Computed properties of Hf2TaTiCr8 (P-4m2)

Hf2TaTiCr8 was derived from HfNbCr4 (F-43m; itself a constructed crystal) by making a 1 + 1 superlattice of Nb and Ta (001) planes, then replacing Nb by Ti.

r2SCAN: meta-GGA DFT (our DFT code), gave the structure
HSE06: hybrid DFT (our DFT code), relaxed for itself
PBEsol: plane-wave DFT (our DFT code), relaxed for itself
MACE-MPA-0: machine-learned potential, relaxed for itself

Computing times, on virtual CPUs of a shared AMD EPYC server
Method | k-points | One run
r2SCAN (our DFT code) | 7×7×5 | 90 s on 1 CPU
PBEsol (our DFT code) | 7×7×5 | 60 s on 1 CPU
MS-B86bl (VASP) | 7×7×5 | not given
r2SCAN (our DFT code, second run) | 7×7×5 | 56 s on 1 CPU
HSE06 (our DFT code) | 7×7×5 | 69 s on 8 CPUs
MACE-MPA-0 | n/a | under 1 s on 1 CPU
One run is the wall time to compute the 12-atom cell from scratch, at fixed geometry with those k-points, plus any analysis of its bands, orbitals and charges, which differs between methods.

The properties listed below are for a state with no moment on Cr. HSE06 tends to make a metal's bands too wide and its moments too large, so a GGA is often nearer to measurement. The density of states is a broadened average over interpolated bands, and can be 20% or more from the value at the Fermi level itself.

The crystal is tetragonal, P-4m2 (No. 115), with a = 4.917 Å, c = 6.964 Å. Its sites are Cr 4j (0.250, 0, 0.375), 4k (1/2, 0.249, 0.125); Ta 1c (1/2, 1/2, 1/2); Ti 1a (0, 0, 0); Hf 2g (0, 1/2, 0.247).

Property | r2SCAN | HSE06 | PBEsol | MACE-MPA-0
Formation energy (eV/atom) | 0.074 | 0.636 | −0.116 | −0.115
Volume per atom (Å³) | 14.03 | 13.83 | 13.77 | 14.46
Bulk modulus (GPa) | 218 | n/a | 221 | 190
Density of states within 0.4 eV of E_F (states/eV per atom) | 0.56 | 0.38 | 0.65 | n/a
Shear modulus (GPa) | 84 | n/a | 84 | 61
Debye temperature from elasticity (K) | 403 | n/a | 401 | 346
Highest phonon at Γ (cm⁻¹) | n/a | n/a | 394 | 317

It has no band gap in r2SCAN, and the states at the Fermi level are mainly Cr d. It has none in HSE06 either.

At 0 K, PBEsol finds no imaginary vibration at the zone centre. In r2SCAN it is unstable against its elements.